Relaxed structures from a DFT study of the etch step (*O)3SiF + ClF3(g) → (*O)2SiF2 + *OClF2 (ClF3 breaking the Si-O back bond) on α-cristobalite SiO2(101) with 4.9 F per nm²

They can include metastable forms, forms that only their symmetry keeps from distorting, and reference structures, such as a clean host or a free molecule. Many lattices were held, and may come from another functional. Learned potentials proposed many of the starting structures, and made any amorphous part.

A slab (1 Cl, 11 F, 8 H, 56 O and 32 Si atoms), relaxed in r2SCAN+rVV10 with the first 40 atoms held:
108
Lattice="12.8567 0 0 -2.0524 12.6918 0 0 0 25" pbc="T T F"
H 7.08 2.814 6
H 3.353 5.987 6
H -0.375 9.16 6
H 8.755 12.333 6
H 1.73 0.184 6.474
H 10.859 3.357 6.474
H 7.132 6.53 6.474
H 3.405 9.703 6.474
O 5.86 1.102 7.332
O 2.133 4.275 7.332
O 11.262 7.448 7.332
O 7.535 10.621 7.332
Si 6.589 2.542 7.355
Si 2.862 5.715 7.355
Si -0.866 8.888 7.355
Si 8.264 12.061 7.355
Si 2.254 0.295 7.843
O 9.267 0.518 7.774
Si 11.383 3.467 7.843
O 5.539 3.691 7.774
Si 7.656 6.64 7.843
O 1.812 6.864 7.774
Si 3.929 9.813 7.843
O 10.941 10.037 7.774
O 0 2.816 7.898
O 9.129 5.989 7.898
O 5.402 9.162 7.898
O 1.675 12.335 7.898
Si 5.232 0.017 8.345
O 2.383 1.84 8.29
Si 1.505 3.19 8.345
O 11.512 5.013 8.29
Si 10.634 6.363 8.345
O 7.785 8.186 8.29
Si 6.907 9.536 8.345
O 4.058 11.358 8.29
O 7.806 2.577 8.414
O 4.078 5.75 8.414
O 0.351 8.923 8.414
O 9.481 12.096 8.414
Si 9.105 1.718 8.843
Si 5.377 4.893 8.844
Si 1.646 8.059 8.845
Si 10.772 11.237 8.845
O 10.408 2.673 8.863
O 6.679 5.849 8.866
O 2.951 9.018 8.87
O -0.773 12.184 8.868
O 1.547 3.832 9.826
O 10.72 7.055 9.802
O 6.943 10.153 9.843
O 5.269 0.593 9.868
O 8.919 1.133 10.335
O 5.189 4.292 10.33
O 1.437 7.402 10.302
O 10.485 10.671 10.328
O 9.242 5.43 11.141
Si 4.666 0.332 11.348
O 0.284 2.092 11.294
Si 0.992 3.543 11.311
Si 10.105 6.79 11.264
Si 6.397 9.911 11.34
O 1.813 11.619 11.321
O 5.58 8.512 11.35
O 3.68 1.554 11.718
O -0.097 4.657 11.718
O 9.107 7.976 11.68
Si 9.557 1.454 11.78
Si 5.79 4.478 11.819
Si 1.998 7.581 11.807
O -0.295 10.097 11.777
Si -1.732 10.812 11.805
O 5.45 11.146 11.756
O 10.976 0.7 11.926
O 7.274 3.834 11.922
O 3.493 6.977 11.917
O 9.787 3.041 12.011
Si 8.795 4.297 12.184
O 5.91 6.039 12.209
O 2.049 9.136 12.182
O -1.541 12.357 12.23
Si 12.509 1.017 12.312
Si 5 7.365 12.322
Si 1.187 10.479 12.278
O 2.21 3.609 12.371
O 11.27 6.697 12.372
O 7.576 9.911 12.435
O 5.804 0.263 12.513
Si 3.51 2.754 12.785
O 4.821 3.689 12.836
Si -0.277 5.855 12.784
O 1.029 6.788 12.818
Si 8.906 9.1 12.818
O 8.483 0.937 12.893
O 10.169 10.088 12.878
Si 4.636 11.7 13.024
F 3.646 10.554 13.473
F 8.938 4.88 13.64
F 1.07 11.032 13.746
F 12.585 1.603 13.77
F 5.065 7.889 13.803
F 3.299 2.162 14.222
F -0.493 5.267 14.22
F 8.73 8.435 14.225
Cl 8.151 1.926 14.345
F 5.428 11.902 14.362
F 9.539 1.383 14.998
F 7.901 2.808 15.796
